Relaxed point defects in HgSe31ZnMg30 (P4mm)

Each is one defect in a periodic cell, named by the atoms that it adds and removes. Nearby atoms may have rearranged, and its site needn't be the most stable one. Unless it was free, the lattice is the bulk crystal's, which may come from another functional.

Se in place of one Mg atom (HgMg29Se32Zn, charge -2), loosely relaxed in r2SCAN+rVV10:
63
Lattice="0 0 10.8921 10.9035 0 0 0 10.9035 0" pbc="T T T"
Se 5.57 0 0.011
Hg 0.136 10.888 2.492
Mg 2.775 2.708 2.645
Mg 5.462 10.902 2.633
Se 5.51 2.72 2.696
Mg 8.225 2.735 2.679
Se 0.043 2.81 2.71
Mg 0.06 5.443 2.681
Se 8.199 5.447 2.702
Se 2.796 5.456 2.725
Mg 5.491 5.45 2.682
Se 0.024 8.082 2.717
Mg 2.776 8.202 2.652
Se 5.51 8.181 2.698
Mg 8.217 8.162 2.684
Se 8.292 10.898 2.726
Se 2.757 0.008 2.819
Se 5.528 10.902 5.34
Mg 2.754 0.005 5.44
Mg 0.051 2.707 5.427
Mg 5.481 2.714 5.417
Se 8.215 2.736 5.403
Se 2.769 2.764 5.414
Se 0.029 5.45 5.408
Mg 8.221 5.45 5.418
Mg 2.765 5.455 5.419
Se 5.506 5.452 5.41
Se 2.761 8.149 5.41
Mg 0.045 8.187 5.438
Mg 5.479 8.188 5.418
Se 8.216 8.165 5.412
Mg 8.224 10.901 5.45
Se 0.002 10.895 5.643
Se 2.847 0 8.042
Se 5.495 2.747 8.127
Mg 8.231 2.692 8.146
Se 0.032 2.777 8.119
Se 8.205 5.45 8.124
Mg 0.053 5.452 8.145
Se 2.777 5.455 8.106
Mg 5.483 5.451 8.146
Se 0.032 8.132 8.14
Se 5.492 8.156 8.126
Mg 8.229 8.209 8.148
Zn 0.306 10.9 8.129
Se 8.105 10.901 8.107
Mg 5.476 0 8.201
Mg 2.759 2.686 8.192
Mg 2.76 8.22 8.196
Se 10.806 0.009 10.582
Mg 8.187 0.005 10.792
Mg 0.086 2.7 10.832
Mg 0.08 8.207 10.838
Mg 5.433 2.678 10.854
Se 2.761 2.825 10.869
Se 8.217 2.757 10.869
Se 0.003 5.453 10.866
Mg 2.76 5.456 10.857
Se 5.519 5.456 10.866
Mg 8.214 5.454 10.852
Se 2.754 8.09 10.878
Mg 5.432 8.226 10.855
Se 8.215 8.154 10.868

Se in place of one Mg atom (HgMg29Se32Zn, charge -4), loosely relaxed in r2SCAN+rVV10:
63
Lattice="0 0 10.8921 10.9035 0 0 0 10.9035 0" pbc="T T T"
Mg 2.729 2.633 2.641
Mg 2.74 8.256 2.63
Mg 5.456 10.901 2.644
Hg 0.067 0.003 2.68
Se 7.982 0.002 2.718
Mg 8.223 2.693 2.676
Se 5.489 2.782 2.702
Se 0.013 2.944 2.711
Mg 0.052 5.449 2.678
Se 2.806 5.448 2.72
Mg 5.477 5.45 2.681
Se 8.167 5.452 2.697
Se 0.026 7.954 2.7
Se 5.492 8.118 2.698
Mg 8.232 8.213 2.671
Se 2.971 10.895 2.828
Mg 8.227 0.001 5.405
Mg 0.047 2.697 5.409
Mg 5.476 2.699 5.411
Se 8.208 2.745 5.413
Se 2.766 2.763 5.416
Se 0.021 5.45 5.444
Mg 2.754 5.447 5.406
Se 5.501 5.45 5.426
Mg 8.221 5.451 5.404
Se 2.768 8.133 5.416
Mg 0.051 8.204 5.403
Mg 5.479 8.2 5.406
Se 8.216 8.161 5.407
Mg 2.773 10.9 5.417
Se 5.531 10.902 5.459
Se 0.004 10.901 5.679
Se 2.831 10.899 8.035
Se 8.104 -0.001 8.101
Mg 8.224 2.687 8.145
Se 0.017 2.812 8.131
Se 5.486 2.762 8.128
Se 2.782 5.445 8.103
Mg 5.474 5.447 8.146
Se 8.183 5.449 8.116
Mg 0.044 5.451 8.144
Se 0.023 8.089 8.128
Se 5.493 8.132 8.122
Mg 8.231 8.214 8.142
Zn 0.152 0.001 8.163
Mg 2.735 2.653 8.19
Mg 2.741 8.239 8.182
Mg 5.45 10.9 8.18
Se 10.81 10.898 10.591
Se -0.001 5.448 10.83
Se 5.516 5.448 10.849
Se 5.566 10.901 10.829
Mg 8.202 10.901 10.83
Mg 0.083 2.654 10.873
Mg 5.431 2.662 10.867
Se 2.762 2.822 10.863
Se 8.206 2.76 10.855
Mg 2.752 5.449 10.864
Mg 8.216 5.449 10.857
Se 2.77 8.071 10.852
Se 8.205 8.139 10.853
Mg 0.093 8.239 10.862
Mg 5.437 8.234 10.862

Se in place of one Mg atom (HgMg29Se32Zn, charge +1, atomic moments summing to 0.7 μB), loosely relaxed in r2SCAN+rVV10:
63
Lattice="0 0 10.8921 10.9035 0 0 0 10.9035 0" pbc="T T T"
Se 2.697 2.691 0.015
Se 8.208 2.685 0.018
Se 5.452 5.448 0.038
Mg 8.177 5.452 -0.001
Se 2.701 8.218 0.006
Se 8.207 8.213 0.013
Hg 0.018 0.01 1.043
Se 2.787 0.002 2.698
Se 5.449 2.64 2.719
Mg 2.668 2.721 2.747
Mg 8.235 2.729 2.749
Se 10.902 2.781 2.692
Se 8.122 5.448 2.714
Mg 0.002 5.453 2.717
Se 2.783 5.458 2.711
Mg 5.452 5.451 2.729
Se 10.901 8.118 2.684
Mg 2.665 8.187 2.739
Mg 8.237 8.174 2.741
Se 5.457 8.266 2.7
Se 5.477 10.901 2.712
Se 8.107 10.902 2.716
Se 10.9 0.004 5.322
Mg 2.687 0.011 5.448
Mg 10.901 2.695 5.41
Mg 2.714 5.46 5.45
Se 5.45 5.46 5.406
Se 2.727 8.19 5.45
Se 8.171 8.187 5.449
Mg 10.901 8.216 5.398
Mg 8.209 0.005 5.464
Se 2.726 2.734 5.455
Mg 5.445 2.723 5.485
Se 8.17 2.727 5.459
Mg 8.184 5.457 5.454
Se 10.901 5.455 5.461
Mg 5.449 8.193 5.477
Se 5.441 0.008 5.612
Zn 0.005 0.002 7.752
Mg 5.45 0.002 8.145
Mg 0.001 5.455 8.137
Se 2.594 0.004 8.215
Se 10.902 2.644 8.213
Mg 2.707 2.724 8.172
Mg 8.194 2.724 8.176
Se 5.451 2.756 8.181
Se 2.724 5.454 8.18
Mg 5.451 5.452 8.156
Se 8.179 5.453 8.183
Se 5.453 8.149 8.175
Mg 2.709 8.184 8.166
Mg 8.195 8.181 8.169
Se 10.902 8.264 8.208
Se 8.317 10.902 8.218
Se 5.456 10.902 10.69
Se 0.001 5.452 10.844
Mg 2.862 0.003 10.857
Mg 5.452 2.726 10.861
Mg 0 2.859 10.884
Mg 2.728 5.455 10.888
Mg 0.001 8.052 10.882
Mg 5.455 8.175 10.854
Mg 8.061 10.9 10.861

Se in place of one Mg atom (HgMg29Se32Zn, charge +3, atomic moments summing to 0.6 μB), loosely relaxed in r2SCAN+rVV10:
63
Lattice="0 0 10.8921 10.9035 0 0 0 10.9035 0" pbc="T T T"
Se 2.824 0.023 2.628
Hg 10.901 0.008 2.612
Se 0.023 2.656 2.619
Se 0.015 8.244 2.622
Se 8.108 10.887 2.65
Se 5.455 2.742 2.679
Mg 8.151 2.733 2.71
Mg 2.77 2.755 2.73
Se 8.219 5.45 2.674
Mg 10.895 5.446 2.7
Se 2.685 5.455 2.655
Mg 5.465 5.453 2.703
Mg 2.765 8.161 2.731
Se 5.442 8.16 2.68
Mg 8.144 8.159 2.71
Mg 5.474 10.902 2.699
Mg 2.708 0 5.382
Se 2.701 2.692 5.426
Mg 5.457 2.727 5.418
Se 8.194 2.704 5.414
Mg 10.89 2.706 5.44
Se 0.007 5.448 5.405
Se 5.435 5.447 5.418
Mg 8.162 5.445 5.418
Mg 2.731 5.452 5.422
Se 2.697 8.213 5.423
Mg 5.454 8.166 5.418
Se 8.187 8.185 5.417
Mg 10.884 8.185 5.445
Se 0.012 10.895 5.429
Se 5.41 10.9 5.434
Mg 8.164 10.895 5.423
Zn 10.839 0 7.87
Mg 2.725 2.747 8.118
Mg 8.166 2.721 8.132
Mg 5.453 5.447 8.127
Mg 10.885 5.452 8.117
Mg 2.722 8.153 8.12
Mg 8.165 8.168 8.133
Mg 5.471 10.898 8.121
Se 0.001 2.598 8.22
Se 5.435 2.707 8.154
Se 2.688 5.448 8.178
Se 8.197 5.445 8.159
Se 5.431 8.186 8.153
Se 10.902 8.302 8.219
Se 8.251 10.896 8.213
Se 2.599 10.899 8.26
Se 2.516 0.003 10.844
Mg 10.886 2.893 10.839
Mg 10.877 8.004 10.839
Se 5.399 10.898 10.829
Se 2.682 2.635 10.873
Mg 5.485 2.733 10.861
Se 8.231 2.654 10.874
Se 0.034 5.449 10.858
Se 5.428 5.449 10.857
Mg 8.158 5.447 10.862
Mg 2.752 5.458 10.861
Mg 5.48 8.163 10.861
Se 8.227 8.239 10.873
Se 2.676 8.27 10.871
Mg 8.014 10.897 10.863

Se in place of one Mg atom (HgMg29Se32Zn, charge -3, atomic moments summing to 0.6 μB), loosely relaxed in r2SCAN+rVV10:
63
Lattice="0 0 10.8921 10.9035 0 0 0 10.9035 0" pbc="T T T"
Mg 5.482 0 2.646
Mg 2.761 2.669 2.645
Mg 2.766 8.236 2.644
Hg 0.135 10.9 2.56
Se 8.107 0 2.724
Mg 8.225 2.713 2.678
Se 5.504 2.763 2.702
Se 0.031 2.871 2.709
Mg 0.056 5.448 2.68
Se 2.802 5.452 2.725
Mg 5.487 5.452 2.681
Se 8.186 5.454 2.702
Se 0.029 8.027 2.71
Se 5.506 8.139 2.701
Mg 8.224 8.193 2.678
Se 2.909 0.002 2.818
Mg 2.779 0.001 5.417
Se 5.535 0.001 5.423
Mg 8.228 -0.001 5.426
Mg 0.052 2.708 5.417
Mg 5.482 2.707 5.416
Se 8.215 2.741 5.41
Se 2.772 2.763 5.417
Se 0.028 5.454 5.427
Mg 2.762 5.452 5.415
Se 5.507 5.453 5.418
Mg 8.224 5.45 5.413
Se 2.769 8.141 5.417
Mg 0.052 8.194 5.419
Mg 5.481 8.197 5.415
Se 8.218 8.161 5.411
Se 0.015 10.901 5.629
Se 2.825 -0.001 8.031
Se 8.117 0.001 8.1
Mg 8.233 2.689 8.145
Se 0.031 2.794 8.123
Se 5.496 2.755 8.131
Mg 5.484 5.45 8.147
Mg 0.053 5.451 8.142
Se 2.783 5.453 8.108
Se 8.201 5.452 8.123
Se 0.034 8.114 8.13
Se 5.497 8.144 8.129
Mg 8.234 8.216 8.145
Zn 0.238 10.9 8.13
Mg 5.471 -0.001 8.186
Mg 2.754 2.674 8.192
Mg 2.757 8.229 8.192
Se 10.815 0.003 10.581
Mg 8.198 0 10.812
Mg 0.089 2.677 10.849
Se 0.004 5.452 10.843
Mg 0.09 8.226 10.848
Se 5.571 0.001 10.857
Mg 5.436 2.669 10.863
Se 2.765 2.824 10.865
Se 8.216 2.758 10.859
Mg 2.76 5.453 10.865
Se 5.521 5.453 10.858
Mg 8.217 5.451 10.858
Se 2.766 8.082 10.864
Se 8.215 8.144 10.858
Mg 5.438 8.234 10.862

Se in place of one Hg atom (Mg30Se32Zn, charge +2), loosely relaxed in r2SCAN+rVV10:
63
Lattice="0 0 10.8921 10.9035 0 0 0 10.9035 0" pbc="T T T"
Se 0.032 0.025 2.29
Se 8.267 0.008 2.64
Se 10.902 2.631 2.644
Se 0.009 8.267 2.641
Se 2.63 10.901 2.645
Mg 5.492 0.003 2.677
Mg 2.745 2.745 2.719
Se 5.448 2.698 2.681
Mg 8.162 2.745 2.716
Se 2.699 5.448 2.681
Mg 0.004 5.486 2.678
Mg 5.457 5.455 2.701
Se 8.211 5.453 2.681
Mg 2.746 8.16 2.717
Se 5.453 8.209 2.68
Mg 8.167 8.165 2.714
Se 0.003 0.003 5.443
Mg 2.678 0.001 5.44
Se 5.445 0.001 5.378
Mg 8.226 0.003 5.436
Mg 0.002 2.678 5.443
Se 2.722 2.722 5.424
Mg 5.451 2.733 5.431
Se 8.184 2.72 5.422
Se 0.001 5.445 5.379
Mg 2.733 5.45 5.433
Se 5.455 5.455 5.409
Mg 8.174 5.453 5.428
Mg 0.003 8.224 5.438
Se 2.721 8.183 5.422
Mg 5.453 8.174 5.428
Se 8.189 8.189 5.419
Zn 0 -0.001 7.822
Mg 5.453 0.001 8.117
Mg 2.72 2.721 8.146
Mg 8.179 2.72 8.144
Mg 0.001 5.452 8.118
Mg 5.449 5.451 8.129
Mg 2.721 8.179 8.145
Mg 8.182 8.182 8.144
Se 2.64 0 8.208
Se -0.001 2.642 8.209
Se 5.45 2.708 8.158
Se 2.708 5.451 8.158
Se 8.193 5.451 8.156
Se 5.451 8.195 8.156
Se 10.902 8.265 8.203
Se 8.268 10.902 8.203
Mg 2.872 0 10.848
Mg 8.021 0.002 10.844
Mg 0 2.875 10.847
Mg 0.001 8.024 10.845
Se 5.444 0 10.87
Se 2.668 2.666 10.889
Mg 5.451 2.738 10.858
Se 8.234 2.671 10.884
Se 10.902 5.447 10.871
Mg 2.737 5.452 10.857
Se 5.452 5.453 10.869
Mg 8.165 5.451 10.859
Se 2.67 8.235 10.885
Mg 5.451 8.167 10.859
Se 8.239 8.24 10.883

Se in place of one Hg atom (Mg30Se32Zn, charge +4), loosely relaxed in r2SCAN+rVV10:
63
Lattice="0 0 10.8921 10.9035 0 0 0 10.9035 0" pbc="T T T"
Mg 5.468 0.003 2.732
Se 8.275 0.007 2.651
Se 10.9 2.636 2.654
Se 5.452 2.684 2.67
Mg 2.764 2.768 2.688
Mg 8.143 2.762 2.689
Mg 0.004 5.441 2.732
Se 2.687 5.453 2.67
Mg 5.454 5.453 2.699
Se 8.222 5.456 2.672
Mg 2.764 8.138 2.689
Mg 8.144 8.146 2.687
Se 5.453 8.224 2.671
Se 0.008 8.278 2.651
Se 2.633 10.898 2.654
Se 0.018 0 2.862
Se 0.008 0.006 5.272
Se 5.452 0.002 5.415
Mg 8.097 0.002 5.443
Se 2.702 2.701 5.392
Mg 5.453 2.749 5.418
Se 8.205 2.701 5.397
Mg 0.001 2.809 5.448
Se 0.002 5.453 5.411
Mg 2.748 5.453 5.418
Se 5.453 5.454 5.406
Mg 8.159 5.452 5.418
Mg 0.001 8.094 5.449
Se 2.701 8.207 5.396
Mg 5.451 8.159 5.417
Se 8.204 8.205 5.393
Mg 2.809 0.002 5.452
Zn -0.001 -0.001 8.109
Mg 5.458 0.002 8.123
Se 8.342 -0.001 8.148
Mg 2.74 2.744 8.119
Se 5.451 2.688 8.148
Mg 8.164 2.747 8.12
Mg 0 5.453 8.123
Se 2.695 5.452 8.147
Mg 5.452 5.453 8.13
Se 8.209 5.451 8.147
Mg 2.741 8.161 8.119
Se 5.451 8.218 8.147
Mg 8.16 8.159 8.119
Se 10.9 8.318 8.147
Se 2.551 0.003 8.152
Se 0.004 2.577 8.151
Mg 2.903 0.002 10.805
Mg 8.002 0.002 10.815
Mg 5.454 2.747 10.848
Mg 0.001 2.906 10.806
Mg 2.746 5.455 10.847
Mg 8.161 5.452 10.848
Mg 0 8.002 10.808
Mg 5.451 8.162 10.848
Se 5.45 0.002 10.88
Se 2.641 2.641 10.863
Se 8.261 2.645 10.859
Se 0.001 5.453 10.885
Se 5.453 5.455 10.866
Se 2.642 8.263 10.86
Se 8.264 8.265 10.86

Se in place of one Hg atom (Mg30Se32Zn, charge -2), loosely relaxed in r2SCAN+rVV10:
63
Lattice="0 0 10.8921 10.9035 0 0 0 10.9035 0" pbc="T T T"
Mg 8.207 0.001 0.035
Se 2.732 2.731 0.003
Mg 5.452 2.716 0.018
Se 8.17 2.738 0.003
Mg 10.902 2.697 0.036
Mg 2.717 5.451 0.018
Se 5.452 5.451 -0.001
Mg 8.188 5.453 0.018
Mg 0.001 8.207 0.035
Se 2.738 8.17 0.003
Mg 5.453 8.188 0.018
Se 8.168 8.167 0.001
Mg 2.697 10.901 0.037
Se 2.786 0.001 2.725
Mg 5.454 0.002 2.729
Se 8.121 0.002 2.723
Mg 2.677 2.676 2.733
Mg 8.228 2.678 2.73
Se 0.001 2.785 2.723
Se 5.453 2.76 2.73
Mg 0.003 5.453 2.729
Se 2.761 5.452 2.73
Mg 5.455 5.455 2.732
Se 8.148 5.454 2.731
Se 0.001 8.119 2.722
Se 5.453 8.148 2.731
Mg 2.678 8.227 2.73
Mg 8.229 8.231 2.73
Mg 2.69 0.003 5.411
Mg 8.212 0.003 5.409
Mg 0.003 2.691 5.409
Mg 5.453 2.717 5.445
Mg 2.718 5.453 5.444
Mg 8.191 5.456 5.445
Mg 0.004 8.213 5.41
Mg 5.456 8.191 5.445
Se 5.454 0.002 5.463
Se 2.738 2.738 5.46
Se 8.172 2.736 5.459
Se 0.002 5.454 5.464
Se 5.455 5.455 5.463
Se 2.737 8.171 5.459
Se 8.175 8.175 5.46
Se 10.9 10.901 5.697
Zn 0 0.005 8.192
Se 2.803 -0.001 8.163
Mg 5.452 0.003 8.173
Se 8.103 0.002 8.171
Mg 2.703 2.703 8.176
Mg 8.2 2.705 8.178
Se -0.001 2.802 8.162
Se 5.452 2.751 8.179
Mg 0.003 5.453 8.173
Se 2.75 5.451 8.179
Mg 5.454 5.454 8.177
Se 8.158 5.453 8.177
Se 0.002 8.103 8.172
Mg 2.705 8.201 8.177
Se 5.453 8.157 8.177
Mg 8.203 8.202 8.177
Se 0.007 0.006 10.691
Se 5.451 0.001 10.883
Se 0.002 5.451 10.883

Se in place of one Hg atom (Mg30Se32Zn, charge +3, atomic moments summing to 0.6 μB), loosely relaxed in r2SCAN+rVV10:
63
Lattice="0 0 10.8921 10.9035 0 0 0 10.9035 0" pbc="T T T"
Se 0.008 10.897 2.562
Mg 5.447 0.001 2.705
Se 8.283 0.005 2.652
Se 10.9 2.638 2.656
Se 5.455 2.689 2.675
Mg 2.751 2.753 2.705
Mg 8.157 2.757 2.702
Mg 0.001 5.427 2.705
Se 2.691 5.456 2.675
Mg 5.455 5.454 2.701
Se 8.216 5.459 2.675
Mg 2.759 8.153 2.702
Se 5.457 8.217 2.674
Mg 8.15 8.151 2.701
Se 0.006 8.285 2.651
Se 2.635 10.899 2.657
Se 0 0 5.389
Mg 2.731 0.004 5.446
Se 5.453 0.002 5.392
Mg 8.173 0.005 5.446
Mg 0.003 2.732 5.444
Se 2.718 2.718 5.407
Mg 5.453 2.74 5.425
Se 8.193 2.714 5.408
Se 0.002 5.454 5.39
Mg 2.739 5.454 5.426
Se 5.454 5.454 5.406
Mg 8.168 5.453 5.423
Mg 0.003 8.172 5.45
Se 2.714 8.194 5.407
Mg 5.452 8.169 5.423
Se 8.193 8.195 5.404
Zn 0.001 0.001 7.895
Mg 5.455 0.002 8.112
Mg 2.73 2.732 8.133
Mg 8.173 2.734 8.131
Mg 0.001 5.453 8.112
Mg 5.451 5.451 8.128
Mg 2.73 8.171 8.131
Mg 8.172 8.171 8.13
Se 2.598 0.001 8.187
Se 8.304 -0.001 8.184
Se 0.001 2.614 8.185
Se 5.45 2.699 8.155
Se 2.704 5.452 8.155
Se 8.2 5.451 8.154
Se 5.45 8.206 8.154
Se 10.901 8.289 8.181
Mg 2.895 0.002 10.833
Mg 8.009 0.003 10.833
Mg 0.001 2.898 10.833
Mg 0.002 8.007 10.829
Se 5.451 0.001 10.872
Se 2.654 2.654 10.878
Mg 5.456 2.743 10.853
Se 8.25 2.656 10.872
Se 0.001 5.453 10.875
Mg 2.743 5.456 10.853
Se 5.453 5.454 10.868
Mg 8.163 5.452 10.854
Mg 5.451 8.164 10.853
Se 2.655 8.251 10.872
Se 8.255 8.255 10.871

Se in place of one Zn atom (HgMg30Se32, charge -2), loosely relaxed in r2SCAN+rVV10:
63
Lattice="0 0 10.8921 10.9035 0 0 0 10.9035 0" pbc="T T T"
Se 0.002 0.007 0.003
Se 2.879 0.003 2.646
Se -0.001 2.881 2.646
Mg 5.449 0.001 2.662
Hg 10.9 -0.001 2.655
Mg 2.713 2.716 2.656
Mg 8.186 2.714 2.657
Se 5.449 2.76 2.659
Se 2.755 5.453 2.659
Mg 5.449 5.453 2.658
Se 8.142 5.451 2.658
Mg 10.901 5.451 2.662
Se 10.898 8.021 2.668
Se 5.447 8.145 2.658
Mg 2.711 8.189 2.659
Mg 8.184 8.188 2.66
Se 8.017 10.901 2.669
Se 10.896 10.9 5.302
Se 5.441 0 5.385
Se 2.724 2.728 5.371
Mg 5.445 2.714 5.389
Se 8.168 2.732 5.373
Mg 10.897 2.712 5.425
Mg 2.71 5.45 5.39
Mg 8.182 5.449 5.39
Se 10.899 5.445 5.384
Se 5.445 5.45 5.377
Se 2.727 8.172 5.374
Mg 5.445 8.186 5.391
Se 8.164 8.168 5.374
Mg 10.897 8.184 5.426
Mg 2.708 10.901 5.425
Mg 8.18 10.901 5.424
Se 2.798 0 8.101
Mg 5.449 0.001 8.101
Se 8.099 0.001 8.096
Mg 2.67 2.673 8.104
Mg 8.227 2.675 8.104
Se 5.449 2.757 8.103
Se 10.9 2.8 8.101
Se 2.754 5.452 8.103
Mg 5.448 5.452 8.102
Se 8.143 5.452 8.105
Mg 10.901 5.451 8.101
Se 5.449 8.146 8.105
Se 10.901 8.102 8.097
Mg 2.672 8.23 8.105
Mg 8.228 8.231 8.105
Mg 2.713 0.003 10.775
Se 5.455 0.001 10.824
Mg 8.191 0.003 10.774
Se 2.732 2.737 10.836
Mg 5.45 2.722 10.818
Se 8.168 2.733 10.837
Mg 10.902 2.717 10.775
Mg 2.718 5.454 10.819
Se 5.451 5.455 10.83
Mg 8.182 5.454 10.818
Se 10.901 5.458 10.825
Se 2.729 8.172 10.838
Mg 5.45 8.186 10.819
Se 8.172 8.176 10.84
Mg 10.902 8.194 10.776

Se in place of one Zn atom (HgMg30Se32, charge -4), loosely relaxed in r2SCAN+rVV10:
63
Lattice="0 0 10.8921 10.9035 0 0 0 10.9035 0" pbc="T T T"
Mg 8.073 0.011 0.009
Se 2.735 2.736 0.038
Mg 5.446 2.704 0.024
Se 8.16 2.742 0.04
Mg 10.9 2.823 0.008
Mg 2.705 5.446 0.024
Se -0.001 5.453 0.044
Se 5.456 5.456 0.035
Mg 8.2 5.46 0.027
Mg 0.01 8.071 0.012
Se 2.741 8.16 0.04
Mg 5.459 8.2 0.027
Se 8.176 8.178 0.04
Mg 2.827 10.899 0.009
Se 5.458 10.901 0.046
Hg 0.016 0.017 1.24
Se 7.952 0.007 2.645
Se 0.001 2.918 2.639
Se 2.911 10.902 2.641
Se 0.01 7.961 2.652
Mg 2.68 2.679 2.765
Mg 8.224 2.674 2.769
Se 5.448 2.777 2.752
Se 2.777 5.445 2.754
Mg 10.901 5.444 2.771
Mg 5.451 5.451 2.771
Se 8.124 5.452 2.754
Se 5.455 8.124 2.754
Mg 2.676 8.222 2.769
Mg 8.25 8.248 2.771
Mg 5.439 10.901 2.774
Se 10.898 10.889 3.963
Mg 2.271 0.008 5.497
Mg 8.72 0.018 5.525
Mg 0.005 2.275 5.5
Mg 5.442 2.638 5.481
Se 2.712 2.714 5.478
Se 8.174 2.682 5.477
Se 10.893 5.343 5.464
Mg 2.639 5.444 5.481
Se 5.459 5.458 5.474
Mg 8.251 5.453 5.477
Se 2.68 8.177 5.476
Mg 5.452 8.25 5.477
Se 8.22 8.221 5.476
Mg 0.016 8.719 5.531
Se 5.358 10.891 5.467
Se 0.05 0.051 6.953
Mg 5.453 0.001 8.176
Mg 2.64 2.638 8.195
Mg 8.247 2.664 8.197
Se 5.451 2.781 8.198
Mg 5.449 5.449 8.181
Mg 0 5.457 8.175
Se 2.782 5.451 8.198
Se 8.118 5.456 8.194
Se 5.457 8.119 8.194
Mg 2.663 8.248 8.197
Mg 8.248 8.247 8.2
Se 7.982 0.002 8.29
Se 10.894 2.938 8.336
Se 0.002 7.983 8.292
Se 2.938 10.893 8.338

Se in place of one Zn atom (HgMg30Se32, charge -3, atomic moments summing to 0.4 μB), loosely relaxed in r2SCAN+rVV10:
63
Lattice="0 0 10.8921 10.9035 0 0 0 10.9035 0" pbc="T T T"
Se 5.449 0.002 0.05
Se 8.251 2.656 0.048
Se 0.002 5.447 0.049
Mg 8.171 5.375 0.039
Se 5.454 5.454 0.046
Se 8.052 8.054 0.006
Mg 10.749 8.068 -0.001
Mg 5.374 8.174 0.04
Se 2.655 8.251 0.049
Mg 8.068 10.752 0.001
Mg 2.833 0.155 0.086
Mg 5.53 2.734 0.056
Mg 0.157 2.83 0.089
Se 2.853 2.852 0.087
Mg 2.737 5.531 0.057
Hg -0.001 10.902 0.256
Se 10.829 7.959 2.625
Se 7.955 10.84 2.639
Mg 8.167 8.173 2.748
Se 2.787 0.035 2.801
Mg 8.247 2.589 2.764
Mg 2.722 2.718 2.8
Se 0.03 2.775 2.796
Se 5.481 2.755 2.778
Mg 5.435 5.439 2.77
Se 8.127 5.382 2.762
Mg 10.882 5.39 2.756
Se 2.743 5.486 2.782
Se 5.384 8.125 2.761
Mg 2.582 8.261 2.768
Mg 5.39 10.889 2.764
Se 10.528 10.411 4.504
Mg 8.158 10.808 5.429
Se 5.443 0.002 5.491
Mg 5.512 2.733 5.503
Se 8.224 2.676 5.49
Mg 0.084 2.798 5.511
Se 2.852 2.852 5.501
Se 0.001 5.446 5.491
Mg 8.159 5.39 5.484
Mg 2.746 5.514 5.506
Se 5.452 5.452 5.49
Se 8.055 8.051 5.483
Mg 10.821 8.097 5.48
Se 2.684 8.23 5.495
Mg 5.394 8.172 5.487
Mg 2.734 0.096 5.56
Se 0.369 0.491 6.458
Mg 5.521 0.016 8.223
Mg 8.324 2.636 8.218
Mg 2.737 2.73 8.236
Se 5.522 2.782 8.228
Se 8.16 5.415 8.208
Mg 0.022 5.518 8.232
Se 2.78 5.522 8.228
Mg 5.469 5.465 8.214
Se 5.419 8.149 8.211
Se 10.872 8.139 8.21
Mg 8.181 8.186 8.186
Mg 2.65 8.318 8.223
Se 8.13 10.867 8.208
Se 2.95 0.066 8.362
Se 0.077 2.942 8.38
